Relaxed point defects in SiO2 (P42/mnm)

Each is one defect in a periodic cell, named by the atoms that it adds and removes. Nearby atoms may have rearranged, and its site needn't be the most stable one. Unless it was free, the lattice is the bulk crystal's, which may come from another functional.

One interstitial Li atom (LiO64Si32, charge -1), loosely relaxed in r2SCAN:
97
Lattice="0 8.3705 -5.3377 8.3705 0 -5.3377 -8.3705 0 -5.3377" pbc="T T T"
O 0.827 7.624 -14.702
O 1.283 5.495 -13.358
O -1.263 7.098 -13.365
O 0.809 3.436 -12.041
O -0.812 5.018 -12.028
Si -2.065 6.279 -12.024
Si 2.103 6.303 -12.017
O 0.807 7.543 -12.002
O -3.331 7.558 -12.025
O 5.02 7.554 -12.01
O -1.268 2.911 -10.695
Si -4.168 4.198 -10.684
Si -0.001 4.217 -10.694
O -2.884 5.453 -10.7
O 1.291 5.485 -10.687
O 5.462 5.472 -10.676
O -5.454 7.098 -10.673
O -1.251 7.072 -10.692
O 2.917 7.107 -10.676
O 7.079 7.097 -10.676
Si -4.006 8.365 -10.666
O -3.355 3.386 -9.35
O -0.832 5.019 -9.352
O 0.816 7.554 -9.353
O -0.819 0.833 -9.35
Si -2.082 2.107 -9.348
O 4.982 3.379 -9.349
O 0.767 3.504 -9.321
O -4.98 5.005 -9.348
O 3.374 5.014 -9.341
Si -2.055 6.249 -9.348
Si -6.255 6.253 -9.338
Si 2.1 6.29 -9.347
Si 6.273 6.291 -9.346
O -3.254 7.468 -9.347
O 5.003 7.572 -9.342
Si 2.002 2.267 -9.241
Si -4.185 0.021 -8.003
Si 0.016 0.052 -7.989
O -2.901 1.302 -8.011
O 5.481 1.307 -8.011
O -5.455 2.914 -8.025
O -1.265 2.921 -8.008
Si -8.367 4.205 -8.018
Si -4.172 4.19 -8.009
Si -0.013 4.233 -7.986
Si 4.18 4.196 -8.005
O -2.887 5.446 -8.006
O 1.291 5.482 -8.008
O 5.472 5.476 -8.016
O -5.455 7.105 -8.023
O -1.257 7.057 -8.014
O 2.911 7.107 -8.006
Si -4.11 8.351 -8.014
O 2.896 2.98 -7.895
O 1.149 1.304 -7.729
O 3.402 0.813 -6.674
Si -6.304 2.116 -6.68
Si -2.068 2.114 -6.681
Si 6.277 2.1 -6.687
O -3.339 3.394 -6.689
O 5.011 3.388 -6.675
O -0.817 5.021 -6.66
O 3.391 5.037 -6.661
O -4.965 5.064 -6.712
Si -2.092 6.274 -6.683
Si 2.089 6.291 -6.676
O 0.767 7.497 -6.709
O -4.965 0.802 -6.642
O -0.869 0.785 -6.647
Si 2.088 2.092 -6.624
O 0.81 3.434 -6.642
O -7.347 1.229 -5.76
O -5.46 3.031 -5.486
Si 8.279 0.032 -5.412
O -2.846 1.301 -5.358
Si -4.204 4.188 -5.366
Si 0.002 0.002 -5.343
Si 4.191 0.017 -5.341
O 1.284 1.291 -5.292
O 5.466 1.299 -5.337
O -1.267 2.93 -5.334
O 2.916 2.916 -5.319
Si 0.003 4.205 -5.329
O 1.285 5.487 -5.327
Li -6.249 0.297 -4.743
O -4.714 0.709 -4.015
O -0.82 0.807 -4.015
O 3.39 0.822 -4.003
Si -2.087 2.115 -4.005
Si 2.098 2.102 -3.998
O 0.821 3.404 -4.004
O -0.813 5.016 -4.006
Si -0.001 0 -2.691
O 1.285 1.29 -2.733
O -1.271 2.924 -2.679
O -0.959 0.738 -1.414

One interstitial Li atom (LiO64Si32, atomic moments summing to 0.7 μB), loosely relaxed in r2SCAN:
97
Lattice="0 8.3705 -5.3377 8.3705 0 -5.3377 -8.3705 0 -5.3377" pbc="T T T"
O 0.806 7.595 -14.701
O -1.267 7.103 -13.36
O 0.81 3.423 -12.036
O -0.814 5.018 -12.029
Si -2.069 6.284 -12.023
Si 2.1 6.3 -12.018
O -3.338 7.563 -12.023
O 0.816 7.562 -12.015
O 5.014 7.558 -12.012
O -1.272 2.916 -10.691
O 2.88 2.982 -10.727
Si -4.17 4.193 -10.686
Si -0.01 4.219 -10.701
O -2.887 5.462 -10.693
O 1.285 5.485 -10.685
O 5.464 5.475 -10.677
O -5.449 7.087 -10.667
O -1.256 7.083 -10.692
O 2.914 7.105 -10.681
O 7.075 7.1 -10.682
O -0.82 5.013 -9.352
O 0.818 7.562 -9.352
O -0.829 0.829 -9.349
Si -2.093 2.108 -9.349
Si 2.05 2.317 -9.281
O -3.363 3.381 -9.348
O 4.99 3.383 -9.348
O 0.781 3.454 -9.338
O -4.984 4.991 -9.345
O 3.375 5.016 -9.342
Si -6.253 6.221 -9.336
Si -2.063 6.259 -9.348
Si 2.097 6.296 -9.347
Si 6.276 6.294 -9.345
O -3.279 7.504 -9.347
O 5 7.574 -9.342
Si -4.186 0.02 -8.004
Si 0.005 0.039 -8.001
O -2.904 1.302 -8.007
O -5.46 2.909 -8.012
O -1.273 2.925 -8.013
O 2.906 2.967 -7.95
Si -4.174 4.185 -8.005
Si -0.014 4.224 -7.992
Si 4.199 4.213 -8.006
O -7.088 5.482 -8.016
O -2.892 5.451 -8.008
O 1.284 5.481 -8.01
O 5.472 5.479 -8.016
O -5.455 7.097 -8.029
O -1.259 7.069 -8.013
O 2.909 7.107 -8.004
Si -4.12 8.361 -8.012
O 1.219 1.311 -7.878
O -0.832 0.811 -6.665
O 3.394 0.816 -6.683
Si -6.31 2.11 -6.689
Si -2.07 2.115 -6.682
Si 6.276 2.107 -6.686
O -3.362 3.383 -6.674
O 0.812 3.409 -6.664
O 5.008 3.387 -6.681
O -4.982 5.031 -6.693
O -0.814 5.017 -6.665
O 3.388 5.027 -6.668
Si -2.095 6.277 -6.684
Si 2.092 6.287 -6.679
O 0.789 7.542 -6.688
O -4.979 0.81 -6.639
Si 2.092 2.087 -6.646
O -7.284 1.292 -5.58
Si 8.271 0.028 -5.395
O -2.846 1.298 -5.354
Si -4.188 4.201 -5.352
Si -4.022 0.01 -5.335
Si 0.004 0.006 -5.346
Si 4.188 0.016 -5.342
O 1.283 1.288 -5.319
O 5.465 1.297 -5.343
O -1.268 2.93 -5.34
O 2.914 2.913 -5.334
Si 0.004 4.197 -5.338
O 1.288 5.476 -5.336
Li -6.255 0.201 -4.695
O -4.775 0.759 -4.012
O -0.811 0.814 -4.016
O 3.38 0.824 -4.003
Si -2.077 2.115 -4.006
Si 2.096 2.101 -4.005
O 0.821 3.395 -4.007
O -0.808 5.017 -4.012
Si -0.002 0 -2.69
O -2.884 1.303 -2.675
O 1.279 1.289 -2.705
O -1.273 2.927 -2.679
Si 0 4.202 -2.684
O -0.902 0.777 -1.395
